Relaxed structures from a DFT study of an O vacancy near the interface of amorphous ZrO2 on amorphous Al2O3

They can include metastable forms and reference structures, such as a clean host or a free molecule. Learned potentials proposed many of the starting structures, and made any amorphous part.

A reaction's end (Al52H2O157Zr40), relaxed in r2SCAN:
251
Lattice="11 0 0 0 11 0 0 0 23.5601" pbc="T T T"
O 0.676 4.517 0.14
Al 3.26 7.14 0.077
Zr 10.993 6.563 0.168
Zr 4.598 2.288 0.428
Zr 1.073 9.471 0.374
O 9.577 3.104 0.526
O 3.707 5.415 0.54
O 2.281 0.155 0.561
O 7.035 7.231 0.551
Zr 8.092 1.798 0.813
O 10.051 8.288 1.05
Zr 4.45 9.998 1.026
Zr 7.998 8.91 1.052
O 1.619 7.554 1.287
O 4.346 7.78 1.409
O 8.56 10.934 1.397
O 7.42 4.973 1.603
O 0.825 1.943 1.661
O 6.275 9.816 1.76
Zr 5.345 5.81 1.871
O 4.302 1.091 1.984
O 4.984 3.684 2.008
O 10.2 5.863 2.116
Zr 10.982 3.803 2.157
O 0.738 9.814 2.386
O 6.932 1.613 2.576
O 3.312 9.873 2.698
Zr 2.072 0.601 2.757
O 1.613 4.316 3.048
Zr 10.63 8.047 3.047
O 8.472 8.938 3.11
Zr 2.957 7.936 3.253
Zr 8.275 5.338 3.413
O 3.925 6.154 3.368
O 6.627 6.697 3.386
Zr 7.399 10.779 3.44
Zr 5.175 2.387 3.59
O 9.482 3.596 3.578
O 1.242 7.045 3.93
O 3.314 1.561 4.134
O 9.058 0.718 4.184
O 6.933 3.909 4.219
O 0.967 0.756 4.446
O 9.392 6.961 4.391
O 6.048 9.575 4.471
Zr 2.652 4.992 4.584
O 4.393 3.912 4.698
Zr 7.461 7.948 4.877
Zr 8.354 2.485 5.019
O 10.916 8.957 4.95
O 6.48 1.431 5.139
O 3.431 8.425 5.152
Zr 10.409 10.824 5.509
O 1.801 3.395 5.626
O 7.55 5.963 5.677
O 8.485 9.651 5.651
Zr 2.334 1.408 5.968
Zr 5.826 4.772 5.971
Zr 10.938 7.144 6.046
O 1.631 5.913 6.167
Zr 4.779 9.469 6.16
O 10.045 1.944 6.26
O 10.225 5.168 6.281
O 4.143 0.439 6.376
O 4.188 5.948 6.428
O 7.73 3.447 6.715
O 6.507 8.315 6.666
O 1.292 10.85 6.739
O 4.902 3.301 7.202
Zr 0.771 4.128 7.217
O 1.12 8.088 7.448
Zr 5.795 1.463 7.457
Zr 8.52 5.228 7.519
O 7.808 0.807 7.631
O 9.396 7.309 7.646
Zr 7.835 9.694 7.584
O 9.942 10.452 7.578
Zr 2.914 6.908 7.677
O 1.638 2.313 7.907
O 6.458 5.359 7.942
O 3.788 8.751 7.98
O 5.856 10.371 7.951
Zr 9.582 1.603 8.241
O 10.06 3.713 8.413
Zr 0.782 9.883 8.443
O 1.529 5.486 8.553
O 4.176 1.1 9.019
Zr 5.148 4.307 9.037
O 6.286 2.509 9.208
O 4.065 6.086 9.412
O 0.027 0.737 9.515
O 8.416 9.262 9.5
Zr 4.359 10.095 9.533
O 8.634 5.541 9.553
O 3.277 3.659 9.745
O 2.262 10.536 9.692
Zr 2.268 1.799 9.808
Zr 9.524 7.413 9.864
O 8.966 2.161 10.11
O 0.086 8.738 10.058
O 5.789 8.473 10.254
O 2.3 7.443 10.376
Zr 2.167 5.313 10.479
O 0.909 3.637 10.627
Zr 9.658 4.022 10.602
O 5.874 10.935 10.767
Zr 5.592 1.893 11.012
O 10.721 6.011 11.046
O 5.631 4.115 11.07
Zr 4.346 7.41 11.149
Zr 7.337 9.571 11.214
O 3.608 9.279 11.449
Zr 10.201 0.827 11.454
O 3.691 1.666 11.482
O 8.444 7.704 11.516
Zr 1.521 8.961 11.642
O 1.309 1.373 11.764
O 8.245 0.348 11.922
O 8.357 4.382 12.169
O 3.247 5.893 12.198
H 6.588 6.327 12.213
O 10.223 2.696 12.257
Al 6.651 4.659 12.323
O 10.912 10.079 12.336
Al 0.927 3.124 12.369
Al 10.823 6.217 12.825
Al 2.752 1.183 12.929
O 6.467 2.155 12.875
H 5.186 7.67 12.888
O 1.108 7.439 12.999
O 0.743 4.745 13.186
Al 7.731 7.285 13.155
O 7.355 9.072 13.197
Al 8.129 1.351 13.488
O 2.089 10.471 13.461
O 2.219 2.837 13.582
O 9.213 6.255 13.688
O 4.252 0.62 13.806
Al 2.732 6.557 13.813
O 9.83 0.746 13.872
O 6.679 4.588 14.08
Al 0.307 10.67 14.097
Al 8.479 4.536 14.203
Al 5.622 1.539 14.34
O 3.308 8.174 14.298
O 8.659 2.8 14.471
Al 3.592 9.976 14.452
O 4.404 5.816 14.58
O 7.026 0.478 14.668
Al 1.536 4.054 14.847
O 6.872 7.234 14.848
Al 6.925 9.701 14.781
Al 4.921 7.535 14.987
O 0.851 1.169 15.143
Al 10.228 2.103 15.112
O 1.961 5.782 15.247
O 5.243 9.395 15.163
Al 5.411 4.599 15.301
O 10.784 9.633 15.421
O 10.83 3.828 15.483
O 5.235 2.772 15.577
O 8.194 9.188 15.896
O 8.462 5.179 15.988
O 3.156 10.831 15.985
Al 8.196 7.331 16.102
Al 2.197 1.338 16.248
O 2.399 3.176 16.184
O 9.966 7.086 16.402
O 9.642 1.22 16.529
Al 10.264 5.2 16.618
Al 9.305 10.421 16.581
O 4.309 7.288 16.721
Al 0.048 8.453 16.703
Al 2.333 6.285 16.957
O 5.839 4.861 17.058
Al 4.234 10.41 17.344
Al 5.518 2.412 17.363
O 1.625 7.931 17.351
Al 7.628 4.68 17.508
O 0.749 5.522 17.521
O 7.258 2.862 17.55
O 7.309 7.136 17.644
O 5.345 0.727 17.659
O 8.006 0.005 17.826
Al 8.52 1.674 17.771
O 10.339 9.694 17.841
Al 5.552 7.601 17.904
O 2.501 1.537 17.961
Al 2.536 3.395 17.968
O 9.606 4.408 18.143
O 3.189 5.181 18.081
O 5.448 9.327 18.103
O 2.866 10.097 18.456
O 4.391 3.164 18.603
Al 4.893 4.983 18.642
Al 6.753 10.318 18.819
Al 2.061 8.65 18.909
O 1.154 3.545 19.122
Al 0.158 5.042 19.186
O 7.585 5.129 19.247
O 9.12 2.077 19.347
O 5.284 6.609 19.321
Al 7.921 7.003 19.436
Al 10.639 10.389 19.443
Al 2.596 0.533 19.513
O 7.516 8.894 19.636
O 9.644 6.943 19.674
O 0.778 0.673 19.754
Al 8.794 3.866 19.786
O 0.637 9.01 19.889
O 1.065 6.266 20.162
O 3.013 7.927 20.169
O 6.635 0.444 20.281
Al 0.911 2.349 20.406
O 2.671 2.025 20.517
O 5.289 4.465 20.457
Al 3.917 3.232 20.589
Al 10.934 7.567 20.617
O 9.383 10.782 20.583
Al 8.207 1.287 20.713
O 10.254 4.237 20.742
O 3.693 10.656 20.777
O 7.791 3.064 21.049
Al 2.638 6.325 21.004
Al 5.67 6.114 21.173
O 7.203 7.005 21.163
O 2.919 4.545 21.341
Al 7.179 8.75 21.357
Al 3.911 8.891 21.394
Al 5.223 0.313 21.458
O 5.012 2.252 21.601
O 5.597 9.393 21.73
Al 6.332 3.488 21.84
O 4.275 6.969 21.939
O 0.379 2.411 22.117
O 0.014 8.074 22.321
Al 9.457 10.633 22.336
O 8.399 1.024 22.487
Al 10.293 3.86 22.561
O 6.338 5.098 22.591
O 8.33 9.293 22.586
O 1.904 6.366 22.662
O 9.361 5.506 22.941
O 3.055 8.931 23.045
Al 2.44 4.559 23.116
O 0 10.958 23.077
O 5.072 0.389 23.236
O 2.71 2.789 23.438
Al 1.226 1.537 23.489
O 6.546 2.733 23.501
Al 7.701 5.703 23.534

A reaction's end (Al52H2O157Zr40), relaxed in r2SCAN:
251
Lattice="11 0 0 0 11 0 0 0 23.5601" pbc="T T T"
O 0.689 4.51 0.134
Al 3.266 7.131 0.07
Zr 0.002 6.555 0.159
Zr 4.601 2.258 0.428
Zr 1.089 9.46 0.382
O 9.59 3.093 0.513
O 3.707 5.402 0.534
O 7.072 7.245 0.521
O 2.287 0.146 0.574
Zr 8.105 1.792 0.833
O 10.076 8.281 1.049
Zr 4.456 9.984 1.037
Zr 8.021 8.911 1.07
O 1.653 7.537 1.257
O 4.358 7.766 1.403
O 8.579 10.935 1.415
O 7.413 4.966 1.603
O 0.826 1.938 1.663
O 6.29 9.816 1.75
Zr 5.321 5.784 1.881
O 4.324 1.067 1.992
O 4.973 3.663 2.007
O 10.203 5.859 2.108
Zr 10.978 3.805 2.161
O 0.75 9.776 2.396
O 6.935 1.61 2.591
O 3.312 9.862 2.699
Zr 2.052 0.586 2.77
O 1.591 4.307 3.079
Zr 10.602 8.025 3.064
O 8.474 8.926 3.12
Zr 2.923 7.913 3.218
Zr 8.247 5.315 3.423
O 3.893 6.127 3.353
O 6.61 6.676 3.386
Zr 7.38 10.768 3.45
Zr 5.149 2.377 3.594
O 9.467 3.578 3.574
O 1.208 7.029 3.917
O 3.246 1.612 4.102
O 9.039 0.695 4.203
O 6.915 3.896 4.237
O 9.357 6.929 4.397
O 6.03 9.534 4.441
O 0.949 0.71 4.475
Zr 2.636 4.987 4.615
O 4.379 3.905 4.701
Zr 7.434 7.927 4.887
Zr 8.336 2.471 5.024
O 10.873 8.938 4.968
O 6.461 1.406 5.133
O 3.379 8.379 5.108
Zr 10.361 10.802 5.546
O 1.792 3.387 5.662
O 7.507 5.943 5.711
O 8.431 9.626 5.68
Zr 2.298 1.385 5.98
Zr 5.784 4.756 6.005
Zr 10.895 7.137 6.071
Zr 4.732 9.419 6.105
O 4.12 0.385 6.205
O 1.589 5.913 6.182
O 10.004 1.914 6.286
O 10.18 5.174 6.309
O 4.144 5.929 6.424
O 7.723 3.41 6.734
O 6.455 8.269 6.654
O 1.242 10.846 6.791
O 4.852 3.249 7.196
Zr 0.727 4.119 7.239
Zr 5.725 1.385 7.377
Zr 8.474 5.213 7.543
O 1.054 8.065 7.479
O 7.745 0.759 7.642
Zr 7.762 9.637 7.624
O 9.864 10.413 7.595
Zr 2.867 6.88 7.702
O 9.321 7.326 7.691
O 1.529 2.305 7.927
O 3.696 8.741 7.907
O 5.776 10.337 7.871
O 6.411 5.264 7.988
Zr 9.481 1.611 8.264
O 10.005 3.721 8.425
Zr 0.673 9.857 8.464
O 1.514 5.455 8.57
O 3.918 0.97 8.745
Zr 5.117 4.163 9.075
O 6.145 2.307 9.199
O 4.071 6.011 9.422
Zr 4.253 10.052 9.457
O 10.863 0.696 9.551
O 8.593 5.549 9.572
O 8.313 9.257 9.59
Zr 2.302 1.778 9.758
O 3.225 3.635 9.793
O 2.134 10.445 9.782
Zr 9.421 7.428 9.905
O 5.715 8.412 9.959
O 8.86 2.24 10.129
O 0.02 8.695 10.083
O 2.331 7.442 10.294
Zr 2.178 5.342 10.499
O 0.832 3.744 10.625
Zr 9.652 4.072 10.615
O 5.803 10.837 10.628
O 5.723 3.922 11.044
Zr 5.881 1.768 11.142
O 10.652 6.098 11.095
Zr 4.451 7.383 11.085
Zr 7.125 9.453 11.278
O 3.875 1.559 11.385
O 3.633 9.238 11.405
Zr 10.077 0.849 11.475
O 8.233 7.616 11.559
Zr 1.552 9.007 11.559
O 1.363 1.443 11.683
O 8.024 0.515 11.905
H 6.108 6.288 11.95
O 8.336 4.511 12.197
O 3.309 5.93 12.209
O 10.22 2.717 12.253
Al 0.937 3.142 12.326
Al 6.591 4.749 12.268
O 10.914 10.139 12.308
H 5.767 8.307 12.356
Al 2.832 1.231 12.82
Al 10.897 6.274 12.848
O 6.464 2.266 13.046
O 1.203 7.482 13.006
O 0.771 4.769 13.169
Al 7.927 7.506 13.305
O 7.667 9.275 13.333
O 2.122 10.514 13.377
O 2.272 2.871 13.513
Al 8.086 1.419 13.555
O 9.299 6.369 13.739
O 4.286 0.671 13.817
Al 2.817 6.627 13.804
O 9.786 0.777 13.852
O 6.689 4.775 14.039
Al 8.474 4.619 14.147
O 3.552 8.241 14.142
Al 0.318 10.721 14.053
Al 3.604 10.05 14.392
Al 5.61 1.599 14.463
O 8.674 2.89 14.476
O 4.465 5.971 14.635
O 7.041 0.565 14.783
Al 1.57 4.077 14.802
O 6.904 7.375 14.861
Al 6.993 9.796 14.883
O 0.844 1.219 15.082
Al 10.233 2.16 15.088
Al 4.976 7.644 15.142
O 2.008 5.823 15.226
Al 5.464 4.718 15.3
O 5.282 9.523 15.312
O 10.813 9.682 15.398
O 10.859 3.876 15.459
O 5.229 2.94 15.556
O 3.071 10.775 15.934
O 8.455 5.258 15.979
O 8.235 9.228 16.002
Al 2.198 1.33 16.207
O 2.401 3.186 16.151
Al 8.234 7.375 16.174
O 10.003 7.125 16.423
O 9.649 1.279 16.517
Al 10.254 5.21 16.6
Al 9.363 10.482 16.598
Al 0.082 8.503 16.685
O 4.4 7.469 16.816
Al 2.242 6.255 16.968
O 5.88 4.952 17.068
Al 4.35 10.345 17.174
O 5.266 0.81 17.291
Al 5.504 2.481 17.307
O 1.649 7.935 17.325
O 7.249 2.894 17.543
Al 7.662 4.697 17.517
O 0.72 5.512 17.528
O 7.363 7.18 17.713
Al 8.526 1.72 17.77
O 10.405 9.745 17.834
O 8.062 0.041 17.87
O 2.471 1.544 17.922
Al 2.533 3.391 17.943
O 3.202 5.207 18.033
Al 5.632 7.691 18.016
O 9.58 4.391 18.105
O 5.585 9.43 18.185
O 2.993 10.087 18.392
O 4.396 3.194 18.574
Al 4.901 5.025 18.625
Al 2.145 8.669 18.87
Al 6.95 10.25 18.933
O 1.162 3.559 19.122
Al 0.147 5.061 19.21
O 7.615 5.136 19.266
Al 2.668 0.521 19.446
O 9.13 2.1 19.352
O 5.304 6.628 19.361
Al 8.009 6.962 19.485
Al 10.699 10.395 19.454
O 9.74 6.864 19.665
O 7.674 8.846 19.727
O 0.85 0.655 19.754
Al 8.808 3.869 19.798
O 0.697 9 19.851
O 1.134 6.258 20.139
O 3.055 7.931 20.156
O 6.685 0.449 20.279
Al 0.981 2.332 20.391
O 5.328 4.46 20.437
O 2.736 2.02 20.459
Al 3.965 3.233 20.565
Al 0.016 7.561 20.601
O 9.436 10.806 20.585
Al 8.248 1.306 20.731
O 10.261 4.266 20.741
O 3.727 10.649 20.758
Al 2.687 6.321 20.999
O 7.831 3.075 21.085
Al 5.693 6.094 21.186
O 7.249 6.956 21.193
O 2.962 4.534 21.332
Al 5.252 0.304 21.445
Al 7.223 8.691 21.429
Al 3.94 8.895 21.387
O 5.049 2.24 21.582
O 5.641 9.375 21.698
Al 6.356 3.473 21.86
O 4.299 6.961 21.942
O 0.408 2.411 22.092
O 0.038 8.072 22.303
Al 9.485 10.637 22.34
O 8.415 1.016 22.499
Al 10.307 3.854 22.552
O 6.334 5.079 22.61
O 1.919 6.352 22.641
O 8.376 9.293 22.607
O 9.37 5.497 22.944
O 3.078 8.929 23.035
Al 2.451 4.546 23.102
O 0.023 10.962 23.085
O 5.064 0.364 23.221
O 2.72 2.773 23.426
Al 1.229 1.529 23.491
O 6.549 2.707 23.514
Al 7.708 5.698 23.538

A reaction's end (Al52O157Zr40), relaxed in r2SCAN:
249
Lattice="11 0 0 0 11 0 0 0 23.5601" pbc="T T T"
O 0.693 4.501 0.135
Al 3.27 7.127 0.078
Zr 0.01 6.551 0.157
Zr 4.614 2.245 0.42
Zr 1.102 9.457 0.379
O 9.596 3.085 0.512
O 3.715 5.401 0.547
O 7.069 7.238 0.515
O 2.3 0.142 0.572
Zr 8.116 1.778 0.817
Zr 4.473 9.974 1.039
O 10.087 8.28 1.052
Zr 8.026 8.902 1.07
O 1.656 7.542 1.266
O 4.367 7.764 1.411
O 8.587 10.925 1.421
O 7.429 4.971 1.595
O 0.839 1.932 1.662
O 6.301 9.806 1.765
Zr 5.343 5.782 1.871
O 4.331 1.064 1.99
O 4.993 3.661 1.999
O 10.211 5.856 2.114
Zr 10.993 3.798 2.156
O 0.76 9.796 2.394
O 6.952 1.606 2.586
O 3.33 9.862 2.712
Zr 2.078 0.589 2.763
O 1.61 4.31 3.07
Zr 10.642 8.037 3.059
O 8.492 8.931 3.122
Zr 2.97 7.921 3.251
Zr 8.28 5.334 3.401
O 3.934 6.134 3.37
O 6.642 6.697 3.374
Zr 7.417 10.776 3.455
Zr 5.178 2.378 3.588
O 9.485 3.59 3.573
O 1.254 7.043 3.906
O 3.293 1.589 4.115
O 9.071 0.727 4.205
O 6.936 3.917 4.221
O 9.387 6.95 4.398
O 0.978 0.742 4.468
O 6.048 9.564 4.465
Zr 2.65 4.996 4.606
O 4.395 3.904 4.698
Zr 7.452 7.942 4.879
Zr 8.353 2.497 5.03
O 10.909 8.956 4.966
O 6.488 1.433 5.143
O 3.424 8.389 5.166
Zr 10.41 10.827 5.527
O 1.804 3.401 5.65
O 7.515 5.977 5.706
O 8.474 9.659 5.652
Zr 2.342 1.414 5.976
Zr 5.812 4.759 5.983
Zr 10.883 7.151 6.079
O 1.582 5.922 6.168
Zr 4.77 9.458 6.154
O 4.159 0.428 6.289
O 10.037 1.965 6.286
O 10.177 5.168 6.292
O 4.148 5.925 6.422
O 7.695 3.457 6.721
O 6.498 8.318 6.67
O 1.305 10.866 6.778
O 4.861 3.28 7.203
Zr 0.725 4.13 7.218
Zr 5.763 1.445 7.442
Zr 8.483 5.245 7.547
O 1.094 8.099 7.459
Zr 7.816 9.705 7.584
O 9.933 10.461 7.587
O 7.791 0.818 7.65
Zr 2.876 6.917 7.66
O 9.377 7.323 7.651
O 1.568 2.335 7.925
O 5.826 10.375 7.935
O 6.418 5.328 7.974
O 3.76 8.759 7.987
Zr 9.561 1.621 8.267
O 9.998 3.741 8.435
Zr 0.761 9.887 8.463
O 1.522 5.474 8.554
O 3.996 1.044 8.867
Zr 5.111 4.252 9.05
O 6.189 2.45 9.232
O 4.063 6.093 9.385
O 0.004 0.746 9.537
O 8.391 9.279 9.495
Zr 4.326 10.111 9.539
O 8.599 5.599 9.581
Zr 2.255 1.802 9.791
O 3.227 3.675 9.801
O 2.208 10.473 9.811
Zr 9.488 7.456 9.91
O 8.936 2.173 10.147
O 0.074 8.733 10.062
O 5.796 8.491 10.216
O 2.297 7.436 10.329
Zr 2.096 5.336 10.496
O 0.833 3.687 10.634
Zr 9.601 4.061 10.638
O 5.863 10.997 10.677
Zr 4.383 7.328 11.03
Zr 5.665 1.95 11.145
O 5.653 4.126 11.081
O 10.694 6.064 11.086
Zr 7.289 9.621 11.205
Zr 10.188 0.864 11.482
O 3.742 1.62 11.458
O 3.666 9.185 11.453
O 8.48 7.851 11.6
Zr 1.555 8.99 11.606
O 1.314 1.431 11.764
O 8.233 0.331 11.96
O 8.267 4.459 12.144
Al 6.559 5.061 12.25
O 3.293 5.928 12.192
O 10.202 2.74 12.294
O 10.941 10.114 12.319
Al 0.913 3.166 12.373
Al 2.768 1.219 12.915
Al 10.812 6.28 12.87
O 6.488 2.079 12.972
O 1.162 7.468 13.025
Al 7.578 7.306 13.109
O 0.758 4.796 13.184
O 6.958 9.065 13.165
O 2.115 10.468 13.409
Al 8.115 1.325 13.548
O 2.246 2.886 13.555
O 9.168 6.304 13.7
O 4.257 0.626 13.834
Al 2.775 6.584 13.803
O 9.825 0.749 13.873
O 6.624 4.641 14.013
Al 8.407 4.547 14.115
O 3.57 8.188 14.13
Al 0.325 10.684 14.08
Al 5.633 1.505 14.434
Al 3.584 10.007 14.436
O 8.643 2.821 14.474
O 7.039 0.431 14.739
O 4.401 5.874 14.651
Al 1.551 4.076 14.843
Al 6.861 9.653 14.846
O 6.778 7.333 14.927
O 0.857 1.198 15.092
Al 10.225 2.127 15.099
Al 4.916 7.537 15.192
Al 5.422 4.617 15.284
O 1.971 5.822 15.25
O 10.821 9.635 15.404
O 10.842 3.838 15.466
O 5.184 9.485 15.451
O 5.229 2.825 15.552
O 8.24 9.164 15.837
O 8.423 5.209 15.962
O 3.046 10.771 15.957
Al 8.206 7.297 16.096
Al 2.189 1.32 16.235
O 2.397 3.178 16.177
O 9.981 7.072 16.398
O 9.635 1.218 16.508
Al 9.32 10.415 16.546
Al 10.24 5.181 16.598
Al 0.054 8.449 16.691
O 4.311 7.356 16.856
Al 2.263 6.241 16.994
O 5.845 4.88 17.055
Al 4.344 10.296 17.172
Al 5.491 2.419 17.323
O 1.623 7.908 17.34
O 5.269 0.747 17.398
O 7.238 2.841 17.535
Al 7.636 4.647 17.496
O 0.715 5.484 17.532
O 7.348 7.154 17.68
Al 8.499 1.648 17.752
O 10.342 9.689 17.821
O 8.015 10.967 17.813
O 2.461 1.531 17.944
Al 2.517 3.375 17.97
Al 5.606 7.623 18.003
O 9.569 4.357 18.098
O 3.182 5.167 18.084
O 5.543 9.35 18.202
O 2.976 10.061 18.396
O 4.391 3.153 18.592
Al 4.895 4.973 18.634
Al 2.129 8.646 18.875
Al 6.904 10.212 18.909
O 1.14 3.531 19.138
Al 0.127 5.038 19.21
O 7.594 5.1 19.241
O 9.11 2.047 19.328
O 5.302 6.579 19.363
Al 10.676 10.364 19.427
Al 2.663 0.491 19.451
Al 7.995 6.935 19.455
O 0.835 0.619 19.749
O 9.728 6.827 19.65
O 7.661 8.82 19.711
Al 8.79 3.826 19.771
O 0.672 8.972 19.839
O 1.114 6.225 20.159
O 3.04 7.906 20.161
O 6.677 0.41 20.271
Al 0.967 2.294 20.391
O 2.721 1.987 20.478
O 5.323 4.425 20.453
Al 3.952 3.201 20.576
Al 10.995 7.535 20.594
O 9.426 10.773 20.574
Al 8.236 1.268 20.718
O 10.229 4.233 20.736
O 3.726 10.621 20.762
Al 2.678 6.298 21
O 7.811 3.034 21.058
Al 5.691 6.07 21.182
O 7.252 6.929 21.184
O 2.96 4.515 21.343
Al 5.252 0.274 21.444
Al 7.227 8.668 21.416
Al 3.943 8.866 21.385
O 5.041 2.212 21.593
O 5.644 9.349 21.702
Al 6.35 3.454 21.846
O 4.301 6.944 21.942
O 0.409 2.398 22.096
O 0.032 8.055 22.297
Al 9.494 10.611 22.326
O 8.426 0.994 22.491
Al 10.309 3.844 22.545
O 6.338 5.059 22.609
O 8.376 9.274 22.605
O 1.925 6.344 22.652
O 9.38 5.493 22.943
O 3.086 8.918 23.039
Al 2.459 4.538 23.111
O 0.03 10.947 23.077
O 5.084 0.344 23.225
O 2.729 2.766 23.435
Al 1.239 1.523 23.488
O 6.56 2.694 23.505
Al 7.713 5.696 23.52
